Relaxed structures from a DFT study of cyclo[CCHCHCHCH] adsorbed on Si-terminated C54-TiSi2(111) precovered with 2.2 Ti(Cp) per nm²

They can include metastable forms and reference structures, such as a clean host or a free molecule. Learned potentials proposed many of the starting structures, and made any amorphous part.

A slab (C25H24Si64Ti36), relaxed in rev-vdW-DF2 with the first 40 atoms held:
149
Lattice="13.9682 0 0 -5.9337 13.0041 0 0 0 25" pbc="T T F"
Si 10.981 0.555 6
Si 1.509 2.181 6
Si 6.006 3.806 6
Si 10.502 5.432 6
Si 1.03 7.057 6
Si 5.526 8.683 6
Si -3.946 10.308 6
Si 0.551 11.934 6
Si 8.08 1.548 6.934
Si -1.392 3.174 6.934
Si 3.104 4.799 6.934
Si 7.601 6.425 6.934
Si -1.871 8.05 6.934
Si 2.625 9.676 6.934
Si 7.122 11.301 6.934
Si -2.35 12.927 6.934
Ti 13.449 0.798 7.256
Ti 3.977 2.423 7.256
Ti 8.473 4.049 7.256
Ti -0.999 5.674 7.256
Ti 3.498 7.3 7.256
Ti 7.994 8.925 7.256
Ti -1.478 10.551 7.256
Ti 3.019 12.176 7.256
Ti 6.051 0.165 8.19
Ti 10.548 1.791 8.19
Ti 1.076 3.416 8.19
Ti 5.572 5.042 8.19
Ti 10.068 6.667 8.19
Ti 0.597 8.293 8.19
Ti 5.093 9.918 8.19
Ti -4.379 11.544 8.19
Si 1.948 1.04 8.512
Si 6.445 2.666 8.512
Si 10.941 4.291 8.512
Si 1.469 5.917 8.512
Si 5.965 7.542 8.512
Si -3.506 9.168 8.512
Si 0.99 10.793 8.512
Si 5.486 12.419 8.512
Si -0.93 2.042 9.448
Si 8.041 5.296 9.436
Si 3.068 8.572 9.438
Si -1.918 11.826 9.448
Si 8.485 0.452 9.475
Si 3.503 3.711 9.462
Si -1.458 6.936 9.456
Si 7.524 10.2 9.453
Si -0.648 4.514 9.727
Si 3.858 6.166 9.737
Si 8.343 7.774 9.704
Si -1.136 9.399 9.745
Si 3.358 11.036 9.745
Si 4.311 1.303 9.763
Si 8.827 2.897 9.75
Si 7.885 12.655 9.754
Si 10.895 0.62 10.539
Si 10.397 5.519 10.518
Si 0.916 7.169 10.498
Si 5.419 8.775 10.505
Si -4.038 10.397 10.547
Si 0.435 12.05 10.536
Si 5.907 3.875 10.557
Si 1.444 2.337 10.722
Ti 6.316 6.382 10.938
Ti 11.285 3.123 10.953
Ti 1.324 9.648 10.957
Ti -3.62 12.918 11.029
Ti 1.831 4.859 11.121
Ti -3.134 8.002 11.189
Ti 5.855 11.252 11.226
Ti 6.842 1.533 11.269
Ti 13.426 0.873 11.932
Ti 8.43 4.167 11.901
Ti -1.043 5.766 11.885
Ti 3.457 7.475 11.884
Ti 7.898 8.986 11.86
Ti -1.547 10.671 11.903
Ti 2.925 12.325 11.912
Ti 3.861 2.604 11.996
Si -0.283 3.391 12.308
Si 8.284 11.489 12.31
Si 4.541 0.17 12.397
Si 9.256 1.879 12.444
Si 4.254 5.189 12.412
Si 8.64 6.681 12.357
Si -0.741 8.353 12.379
Si 3.594 10.001 12.465
Si 11.117 0.5 12.924
Si 10.62 5.357 12.875
Si 1.166 7.01 12.863
Si 5.593 8.688 12.866
Si -3.79 9.911 12.892
Si 0.611 11.898 12.904
Si 6.128 3.85 12.952
Si 1.654 1.585 13.12
Ti 11.469 3.082 13.741
Ti 6.437 6.416 13.739
Ti 1.349 9.568 13.752
Ti -3.819 12.211 13.931
C 2.777 2.789 14.029
H 1.379 4.538 14.268
C 2.205 3.957 14.675
H 4.417 1.434 14.814
C 3.811 2.327 14.947
H 8.647 7.732 15.434
H 8.488 5.04 15.497
H 8.523 10.095 15.539
H -0.298 2.028 15.573
H -0.661 4.685 15.601
C 7.663 5.732 15.631
C 7.741 7.149 15.584
C 12.714 2.532 15.675
C -1.446 3.937 15.68
H 2.012 7.3 15.737
C 1.717 8.346 15.746
H 3.686 9.414 15.727
C -4.829 10.971 15.727
H 7.644 12.622 15.658
C 11.439 1.914 15.804
C 11.129 4.191 15.807
C 6.306 5.371 15.841
C 6.428 7.664 15.76
H -0.523 8.24 15.784
H 6.159 8.717 15.809
C 0.383 8.843 15.784
C 2.6 9.46 15.753
C 0.446 10.261 15.827
C 1.815 10.642 15.81
H 2.195 11.66 15.821
C -5.293 12.305 15.797
H 11.246 0.846 15.871
C 10.458 2.939 15.877
C 2.836 4.166 15.894
H 5.915 4.363 15.926
H 10.67 5.173 15.887
C 5.539 6.564 15.912
H -2.771 10.107 15.941
H -0.405 10.936 15.855
C -3.42 10.98 15.929
C 1.755 0.149 16.046
H 9.385 2.787 15.974
H 4.462 6.618 16.046
C 3.831 3.161 16.06
C -3.018 12.328 16.123
H 1.738 1.224 16.204
H -2.008 12.677 16.32
H 2.606 4.956 16.609
H 4.476 3.041 16.93

A slab (C25H24Si64Ti36), relaxed in rev-vdW-DF2 with the first 40 atoms held:
149
Lattice="13.9682 0 0 -5.9337 13.0041 0 0 0 25" pbc="T T F"
Si 10.981 0.555 6
Si 1.509 2.181 6
Si 6.006 3.806 6
Si 10.502 5.432 6
Si 1.03 7.057 6
Si 5.526 8.683 6
Si -3.946 10.308 6
Si 0.551 11.934 6
Si 8.08 1.548 6.934
Si -1.392 3.174 6.934
Si 3.104 4.799 6.934
Si 7.601 6.425 6.934
Si -1.871 8.05 6.934
Si 2.625 9.676 6.934
Si 7.122 11.301 6.934
Si -2.35 12.927 6.934
Ti 13.449 0.798 7.256
Ti 3.977 2.423 7.256
Ti 8.473 4.049 7.256
Ti -0.999 5.674 7.256
Ti 3.498 7.3 7.256
Ti 7.994 8.925 7.256
Ti -1.478 10.551 7.256
Ti 3.019 12.176 7.256
Ti 6.051 0.165 8.19
Ti 10.548 1.791 8.19
Ti 1.076 3.416 8.19
Ti 5.572 5.042 8.19
Ti 10.068 6.667 8.19
Ti 0.597 8.293 8.19
Ti 5.093 9.918 8.19
Ti -4.379 11.544 8.19
Si 1.948 1.04 8.512
Si 6.445 2.666 8.512
Si 10.941 4.291 8.512
Si 1.469 5.917 8.512
Si 5.965 7.542 8.512
Si -3.506 9.168 8.512
Si 0.99 10.793 8.512
Si 5.486 12.419 8.512
Si 8.511 0.431 9.431
Si 3.538 3.686 9.437
Si -1.437 6.947 9.441
Si 12.983 2.07 9.465
Si 8 5.33 9.454
Si 3.037 8.577 9.461
Si 7.572 10.181 9.452
Si -1.916 11.822 9.495
Si 4.327 1.272 9.732
Si 8.822 2.907 9.711
Si -0.652 4.525 9.74
Si 3.839 6.155 9.745
Si 8.342 7.773 9.745
Si 7.857 12.654 9.734
Si -1.115 9.426 9.806
Si 3.358 11.039 9.753
Si 10.861 0.658 10.512
Si 1.407 2.248 10.53
Si 5.887 3.928 10.495
Si 10.395 5.505 10.513
Si 0.919 7.143 10.515
Si 5.432 8.754 10.533
Si -4.052 10.419 10.546
Si 0.493 12.027 10.679
Ti 6.79 1.556 10.887
Ti 1.805 4.744 10.957
Ti -3.171 8.003 10.962
Ti 5.823 11.257 10.96
Ti 11.316 3.147 11.221
Ti 6.334 6.402 11.23
Ti 1.405 9.627 11.201
Ti -3.595 12.913 11.241
Ti 13.372 0.917 11.897
Ti 3.934 2.566 11.883
Ti 8.371 4.168 11.866
Ti -1.069 5.79 11.896
Ti 3.401 7.445 11.906
Ti 7.944 9.047 11.902
Ti 2.91 12.319 11.924
Ti -1.468 10.659 12.103
Si 4.868 0.287 12.355
Si 9.082 1.841 12.35
Si -0.257 3.48 12.401
Si 8.725 6.709 12.353
Si 3.736 10.017 12.442
Si 8.146 11.581 12.423
Si 4.057 5.109 12.468
Si -0.936 8.275 12.461
Si 6.061 3.813 12.846
Si 11.05 0.507 12.863
Si 1.637 2.129 12.912
Si 10.599 5.281 12.874
Si 1.089 7.005 12.875
Si 5.631 8.664 12.917
Si -3.855 10.178 12.913
Si 0.685 11.923 13.237
Ti 6.903 1.542 13.729
Ti 1.798 4.692 13.761
Ti -3.283 7.754 13.776
Ti 5.891 11.239 13.759
C -0.286 10.743 14.297
H 1.457 9.339 14.664
H -1.981 12.041 15.027
C 0.609 9.887 15.076
C -1.204 11.314 15.267
H 8.694 3.385 15.397
H 9.225 0.747 15.539
C 8.249 1.208 15.643
C 7.968 2.595 15.566
H 9.402 5.532 15.58
H 7.874 12.639 15.628
C 6.565 2.766 15.73
H -1.886 5.859 15.749
C 9.932 6.477 15.666
C 9.325 7.756 15.724
H 8.256 7.937 15.656
H 7.888 9.955 15.662
C 7.006 10.581 15.731
C 7 11.997 15.707
H 11.262 0.462 15.85
H 1.597 2.4 15.843
C 1.679 3.483 15.796
H 6.048 3.721 15.766
H 3.89 3.812 15.804
H -0.458 4.134 15.76
C 2.888 4.231 15.806
C 0.595 4.402 15.774
C 2.552 5.609 15.805
C 1.134 5.719 15.786
H 3.256 6.438 15.798
H 0.567 6.647 15.815
C -2.629 6.65 15.771
C 5.659 10.134 15.837
C 5.649 12.43 15.795
C 7.029 0.516 15.859
C 5.982 1.479 15.901
C -2.366 8.035 15.894
C -3.612 8.725 15.874
H 5.329 9.1 15.908
H 3.731 11.268 15.936
C 4.817 11.278 15.868
H 4.927 1.262 16.048
H -1.388 8.498 15.983
H -3.731 9.799 15.99
H 0.983 12.452 16.025
C 0.265 9.987 16.415
C -0.876 10.846 16.529
H 0.776 9.499 17.246
H -1.382 11.105 17.46

A slab (C25H24Si64Ti36), relaxed in rev-vdW-DF2 with the first 40 atoms held:
149
Lattice="13.9682 0 0 -5.9337 13.0041 0 0 0 25" pbc="T T F"
Si 10.981 0.555 6
Si 1.509 2.181 6
Si 6.006 3.806 6
Si 10.502 5.432 6
Si 1.03 7.057 6
Si 5.526 8.683 6
Si -3.946 10.308 6
Si 0.551 11.934 6
Si 8.08 1.548 6.934
Si -1.392 3.174 6.934
Si 3.104 4.799 6.934
Si 7.601 6.425 6.934
Si -1.871 8.05 6.934
Si 2.625 9.676 6.934
Si 7.122 11.301 6.934
Si -2.35 12.927 6.934
Ti 13.449 0.798 7.256
Ti 3.977 2.423 7.256
Ti 8.473 4.049 7.256
Ti -0.999 5.674 7.256
Ti 3.498 7.3 7.256
Ti 7.994 8.925 7.256
Ti -1.478 10.551 7.256
Ti 3.019 12.176 7.256
Ti 6.051 0.165 8.19
Ti 10.548 1.791 8.19
Ti 1.076 3.416 8.19
Ti 5.572 5.042 8.19
Ti 10.068 6.667 8.19
Ti 0.597 8.293 8.19
Ti 5.093 9.918 8.19
Ti -4.379 11.544 8.19
Si 1.948 1.04 8.512
Si 6.445 2.666 8.512
Si 10.941 4.291 8.512
Si 1.469 5.917 8.512
Si 5.965 7.542 8.512
Si -3.506 9.168 8.512
Si 0.99 10.793 8.512
Si 5.486 12.419 8.512
Si 8.52 0.419 9.436
Si 3.547 3.695 9.438
Si -1.438 6.95 9.449
Si 7.583 10.17 9.448
Si 12.989 2.06 9.456
Si 8.004 5.323 9.453
Si 3.03 8.579 9.475
Si -1.952 11.838 9.462
Si 4.338 1.289 9.737
Si 8.822 2.897 9.704
Si -0.657 4.522 9.745
Si 3.837 6.159 9.745
Si 7.865 12.641 9.727
Si 8.364 7.778 9.753
Si -1.143 9.43 9.765
Si 3.372 11.024 9.75
Si 10.876 0.643 10.518
Si 1.395 2.291 10.497
Si 5.898 3.899 10.506
Si 10.409 5.521 10.546
Si 0.913 7.173 10.535
Si 5.439 8.748 10.539
Si 0.451 12.002 10.555
Si -4.011 10.466 10.72
Ti 6.796 1.506 10.938
Ti 1.804 4.77 10.956
Ti -3.142 8.042 11.025
Ti 5.829 11.25 10.953
Ti -3.623 12.987 11.124
Ti 11.314 3.126 11.19
Ti 6.335 6.376 11.227
Ti 1.387 9.661 11.269
Ti 13.403 0.89 11.885
Ti 3.936 2.598 11.884
Ti 8.377 4.11 11.861
Ti -1.069 5.795 11.902
Ti 3.404 7.448 11.912
Ti 7.973 9 11.931
Ti 2.975 12.295 11.901
Ti -1.595 10.731 11.998
Si 8.767 6.613 12.312
Si 8.228 11.519 12.306
Si 4.735 0.312 12.41
Si 9.118 1.804 12.36
Si -0.264 3.477 12.382
Si -0.918 8.297 12.412
Si 3.802 10.006 12.444
Si 4.073 5.123 12.465
Si 11.099 0.48 12.876
Si 1.644 2.136 12.863
Si 6.073 3.81 12.867
Si 10.656 5.038 12.891
Si 1.09 7.02 12.901
Si 5.663 8.627 12.924
Si 0.674 11.975 12.949
Si -3.804 9.721 13.12
Ti 6.912 1.535 13.738
Ti 6.017 11.208 13.741
Ti 1.823 4.69 13.75
Ti -3.323 7.345 13.923
C -2.685 10.932 14.028
H -4.097 12.671 14.262
C -3.269 12.095 14.672
H -1.043 9.587 14.823
C -1.655 10.474 14.953
H 8.943 0.134 15.5
H 9.121 2.826 15.452
H 9.059 5.208 15.548
C 8.123 0.833 15.633
C 8.211 2.248 15.593
H 8.252 10.208 15.565
H 7.816 12.855 15.6
H 4.106 4.131 15.711
C 9.662 6.095 15.729
H 8.141 7.724 15.659
C 7.283 10.687 15.67
C 7.053 12.085 15.68
C 6.762 0.48 15.833
H 2.081 2.35 15.769
C 6.899 2.772 15.764
C 1.978 3.433 15.756
H -0.242 3.725 15.796
H 6.639 3.827 15.816
C 0.755 4.16 15.789
C 3.047 4.371 15.75
C 1.07 5.545 15.82
C 2.486 5.674 15.798
H 3.042 6.608 15.791
C 9.177 7.422 15.795
C 6.026 10.034 15.801
C 5.654 12.301 15.812
H 11.103 0.265 15.895
C 6.002 1.677 15.906
H -2.232 5.267 15.936
C 11.072 6.128 15.926
H 0.354 6.362 15.864
H 5.863 8.961 15.867
C 5.017 11.031 15.879
C -2.65 12.304 15.897
H 0.429 12.479 15.911
H 4.924 1.735 16.033
C -3.689 8.288 16.038
H 3.949 10.851 15.979
C -2.516 7.481 16.114
C -1.651 11.305 16.069
H -3.723 9.362 16.195
H -1.511 7.846 16.308
H 3.044 0.088 16.611
H -1.014 11.186 16.945

A slab (C25H24Si64Ti36), relaxed in rev-vdW-DF2 with the first 40 atoms held:
149
Lattice="13.9682 0 0 -5.9337 13.0041 0 0 0 25" pbc="T T F"
Si 10.981 0.555 6
Si 1.509 2.181 6
Si 6.006 3.806 6
Si 10.502 5.432 6
Si 1.03 7.057 6
Si 5.526 8.683 6
Si -3.946 10.308 6
Si 0.551 11.934 6
Si 8.08 1.548 6.934
Si -1.392 3.174 6.934
Si 3.104 4.799 6.934
Si 7.601 6.425 6.934
Si -1.871 8.05 6.934
Si 2.625 9.676 6.934
Si 7.122 11.301 6.934
Si -2.35 12.927 6.934
Ti 13.449 0.798 7.256
Ti 3.977 2.423 7.256
Ti 8.473 4.049 7.256
Ti -0.999 5.674 7.256
Ti 3.498 7.3 7.256
Ti 7.994 8.925 7.256
Ti -1.478 10.551 7.256
Ti 3.019 12.176 7.256
Ti 6.051 0.165 8.19
Ti 10.548 1.791 8.19
Ti 1.076 3.416 8.19
Ti 5.572 5.042 8.19
Ti 10.068 6.667 8.19
Ti 0.597 8.293 8.19
Ti 5.093 9.918 8.19
Ti -4.379 11.544 8.19
Si 1.948 1.04 8.512
Si 6.445 2.666 8.512
Si 10.941 4.291 8.512
Si 1.469 5.917 8.512
Si 5.965 7.542 8.512
Si -3.506 9.168 8.512
Si 0.99 10.793 8.512
Si 5.486 12.419 8.512
Si 3.539 3.681 9.431
Si -1.436 6.936 9.436
Si 7.557 10.199 9.441
Si 8.531 0.428 9.454
Si 13.01 2.069 9.497
Si 8.008 5.321 9.466
Si 3.027 8.58 9.455
Si -1.942 11.828 9.459
Si 8.817 2.901 9.739
Si -0.647 4.522 9.733
Si 3.847 6.158 9.709
Si 8.34 7.776 9.74
Si -1.136 9.405 9.74
Si 3.366 11.023 9.745
Si 4.319 1.285 9.751
Si 7.878 12.678 9.811
Si 10.872 0.664 10.543
Si 5.892 3.913 10.522
Si 10.399 5.497 10.53
Si 0.913 7.18 10.492
Si 5.423 8.757 10.514
Si -4.057 10.393 10.518
Si 0.453 12.007 10.526
Si 1.454 2.275 10.681
Ti 1.816 4.807 10.886
Ti 6.783 1.505 10.962
Ti -3.169 7.994 10.956
Ti 5.823 11.254 10.962
Ti 11.332 3.158 11.247
Ti 6.345 6.402 11.22
Ti 1.36 9.654 11.227
Ti -3.571 12.877 11.203
Ti 3.878 2.559 11.922
Ti 8.397 4.167 11.903
Ti -1.039 5.815 11.882
Ti 3.405 7.417 11.867
Ti 7.927 9.041 11.899
Ti -1.577 10.687 11.899
Ti 2.969 12.3 11.902
Ti 13.466 0.914 12.117
Si 4.128 5.084 12.324
Si 4.698 0.248 12.426
Si -0.093 3.543 12.356
Si 8.741 6.731 12.408
Si 3.75 9.962 12.358
Si 9.087 1.826 12.46
Si -0.911 8.357 12.454
Si 8.066 11.529 12.458
Si 1.092 7.065 12.842
Si 11.072 0.441 12.91
Si 6.084 3.724 12.876
Si 10.634 5.375 12.91
Si 5.626 8.542 12.88
Si -3.883 10.246 12.88
Si 0.656 11.878 12.9
Si 1.657 2.174 13.239
Ti 1.97 4.812 13.725
Ti 6.808 1.421 13.768
Ti -3.153 7.935 13.759
Ti 5.722 11.02 13.771
C 0.667 1.029 14.322
H -3.594 12.544 14.676
C 1.543 0.153 15.1
H -0.922 2.447 15.067
C -0.168 1.696 15.307
H 3.679 6.807 15.317
H 4.42 4.224 15.464
C 3.023 5.965 15.518
C 3.411 4.603 15.592
H 3.277 10.563 15.591
C 1.619 6.034 15.733
H -1.151 6.725 15.718
H 5.092 8.585 15.656
C 5.313 9.649 15.686
C 4.353 10.697 15.68
H 2.347 12.596 15.73
C 6.178 0.354 15.798
C 7.598 0.435 15.767
C 5.663 1.674 15.834
C 7.962 1.807 15.786
H 8.974 2.203 15.774
C 6.764 2.575 15.83
H 10.344 5.667 15.823
C 10.584 6.726 15.79
H 1.034 6.948 15.782
C -2.078 7.288 15.765
H 8.565 7.682 15.823
C 9.647 7.792 15.809
C -2.208 8.701 15.783
C -3.596 9.017 15.811
H -1.391 9.419 15.762
H 7.549 9.702 15.828
C 6.603 10.233 15.816
C 5.053 11.928 15.822
H -0.349 12.446 15.804
H 4.608 1.935 15.852
H 6.712 3.658 15.889
C 2.251 3.825 15.853
C 1.14 4.711 15.931
H -4.021 10.017 15.871
C 6.442 11.635 15.901
H 4.615 12.92 15.895
H 2.214 2.75 16.02
H 7.237 12.363 15.996
H 0.111 4.417 16.122
C 1.268 0.326 16.448
C 0.194 1.267 16.575
H -4.151 12.841 17.276
H -0.252 1.594 17.514
